Relaxed structures from a DFT study of iPrOH adsorbed on a free sheet of graphene

They can include metastable forms and reference structures, such as a clean host or a free molecule. Learned potentials proposed many of the starting structures, and made any amorphous part.

A slab (C53H8O), relaxed in r2SCAN+rVV10 with the first atom held:
62
Lattice="12.2736 0 0 -6.1368 10.6293 0 0 0 21" pbc="T T F"
C 0 0 5.001
C 2.454 0 5.025
C 4.909 0 5.038
C 7.364 0 5.032
C 9.82 0 5.009
C 0 1.416 5
C 2.454 1.417 5.024
C 4.909 1.417 5.037
C 7.364 1.417 5.029
C 9.82 1.417 5.004
C -1.227 2.125 5
C 1.226 2.125 5.012
C 3.682 2.125 5.034
C 6.137 2.126 5.036
C 8.592 2.125 5.016
C -1.227 3.542 5.011
C 1.227 3.542 5.021
C 3.682 3.543 5.036
C 6.137 3.543 5.036
C 8.592 3.543 5.022
C -2.455 4.251 5.021
C 0 4.251 5.02
C 2.455 4.251 5.033
C 4.909 4.251 5.038
C 7.364 4.251 5.033
C -2.455 5.669 5.031
C 0 5.668 5.032
C 2.455 5.668 5.036
C 4.91 5.669 5.037
C 7.364 5.669 5.035
C -3.682 6.377 5.034
C -1.227 6.377 5.035
C 1.227 6.377 5.037
C 3.682 6.377 5.036
C 6.137 6.378 5.035
C -3.682 7.795 5.034
C -1.227 7.794 5.038
C 1.227 7.794 5.038
C 3.683 7.795 5.031
C 6.137 7.795 5.028
C -4.91 8.504 5.026
C -2.455 8.503 5.036
C 0 8.503 5.039
C 2.455 8.503 5.033
C 4.91 8.504 5.022
C -4.91 9.921 5.016
C -2.455 9.92 5.035
C 0 9.92 5.038
C 2.456 9.921 5.026
C 4.91 9.921 5.007
H 9.809 2.896 7.627
H 0.051 2.872 7.659
H 10.27 0.082 8.031
O 11.112 0.546 7.996
C 9.795 2.489 8.64
C 0.039 2.459 8.671
H 0.915 1.822 8.794
H 8.891 1.884 8.756
C 11.044 1.662 8.891
H 9.731 3.32 9.346
H 0.102 3.284 9.382
H 11.029 1.289 9.926

A slab (C53H8O), relaxed in r2SCAN+rVV10 with the first atom held:
62
Lattice="12.2736 0 0 -6.1368 10.6293 0 0 0 21" pbc="T T F"
C 0 0 5.001
C 2.455 0 5.015
C 4.91 0 5.016
C 7.366 0 5.004
C 9.821 0 4.991
C 0 1.417 4.998
C 2.456 1.417 5.015
C 4.911 1.418 5.016
C 7.365 1.417 5.001
C 9.82 1.417 4.986
C -1.227 2.126 4.99
C 1.228 2.126 5.01
C 3.683 2.126 5.018
C 6.138 2.126 5.011
C 8.593 2.126 4.993
C -1.226 3.542 4.997
C 1.228 3.543 5.013
C 3.683 3.543 5.018
C 6.138 3.543 5.013
C 8.593 3.543 4.999
C -2.454 4.252 5.001
C 0.001 4.252 5.009
C 2.456 4.252 5.018
C 4.91 4.252 5.017
C 7.365 4.252 5.009
C -2.454 5.669 5.011
C 0.001 5.669 5.015
C 2.456 5.67 5.018
C 4.911 5.67 5.017
C 7.365 5.67 5.014
C -3.681 6.378 5.014
C -1.226 6.378 5.014
C 1.228 6.378 5.017
C 3.683 6.378 5.017
C 6.138 6.378 5.016
C -3.681 7.795 5.016
C -1.226 7.795 5.017
C 1.229 7.795 5.015
C 3.683 7.796 5.012
C 6.138 7.796 5.013
C -4.909 8.504 5.014
C -2.454 8.504 5.017
C 0.001 8.504 5.016
C 2.456 8.504 5.01
C 4.91 8.505 5.007
C -4.909 9.921 5.011
C -2.454 9.921 5.017
C 0.001 9.921 5.013
C 2.457 9.921 5
C 4.91 9.921 4.997
H 9.767 2.913 7.599
H 8.514 0.73 7.652
O 11.129 0.596 7.978
H -0.311 1.075 8.019
C 10.135 2.726 8.61
C 8.875 0.546 8.666
H -1.155 3.194 8.71
H 2.837 10.098 8.806
C 10.209 1.232 8.873
H 9.461 3.212 9.319
H 8.135 0.925 9.372
H 10.543 1.064 9.908

A slab (C53H8O), relaxed in r2SCAN+rVV10 with the first atom held:
62
Lattice="12.2736 0 0 -6.1368 10.6293 0 0 0 21" pbc="T T F"
C 0 0 5.001
C 2.455 -0.001 5.013
C 4.91 -0.001 5.023
C 7.365 -0.001 5.022
C 9.82 0 5.012
C 0 1.417 4.994
C 2.455 1.417 5.008
C 4.91 1.416 5.023
C 7.365 1.416 5.022
C 9.82 1.417 5.007
C -1.227 2.125 4.995
C 1.227 2.125 4.995
C 3.683 2.125 5.016
C 6.138 2.125 5.024
C 8.593 2.125 5.016
C -1.227 3.542 4.993
C 1.227 3.542 4.991
C 3.682 3.542 5.013
C 6.138 3.542 5.024
C 8.593 3.542 5.016
C -2.453 4.25 5.006
C 0 4.25 4.99
C 2.454 4.25 5
C 4.91 4.251 5.02
C 7.365 4.251 5.022
C -2.454 5.668 5.01
C 0.001 5.667 4.998
C 2.455 5.668 5.005
C 4.91 5.668 5.019
C 7.365 5.668 5.021
C -3.681 6.376 5.019
C -1.227 6.376 5.008
C 1.228 6.377 5.005
C 3.683 6.377 5.015
C 6.137 6.377 5.021
C -3.682 7.794 5.019
C -1.227 7.794 5.017
C 1.228 7.794 5.015
C 3.683 7.794 5.016
C 6.137 7.794 5.017
C -4.909 8.503 5.016
C -2.454 8.502 5.02
C 0.001 8.502 5.019
C 2.455 8.503 5.017
C 4.91 8.503 5.015
C -4.909 9.92 5.01
C -2.454 9.92 5.02
C 0.001 9.92 5.023
C 2.456 9.92 5.018
C 4.91 9.92 5.009
H 1.307 5.042 7.605
H -1.21 5.052 7.668
H 0.788 2.217 8.024
O -0.036 2.711 7.985
C 1.331 4.625 8.614
H 2.223 3.998 8.706
C -1.186 4.647 8.682
H -2.074 4.032 8.828
C 0.068 3.824 8.882
H 1.427 5.447 9.326
H -1.216 5.479 9.388
H 0.091 3.447 9.915
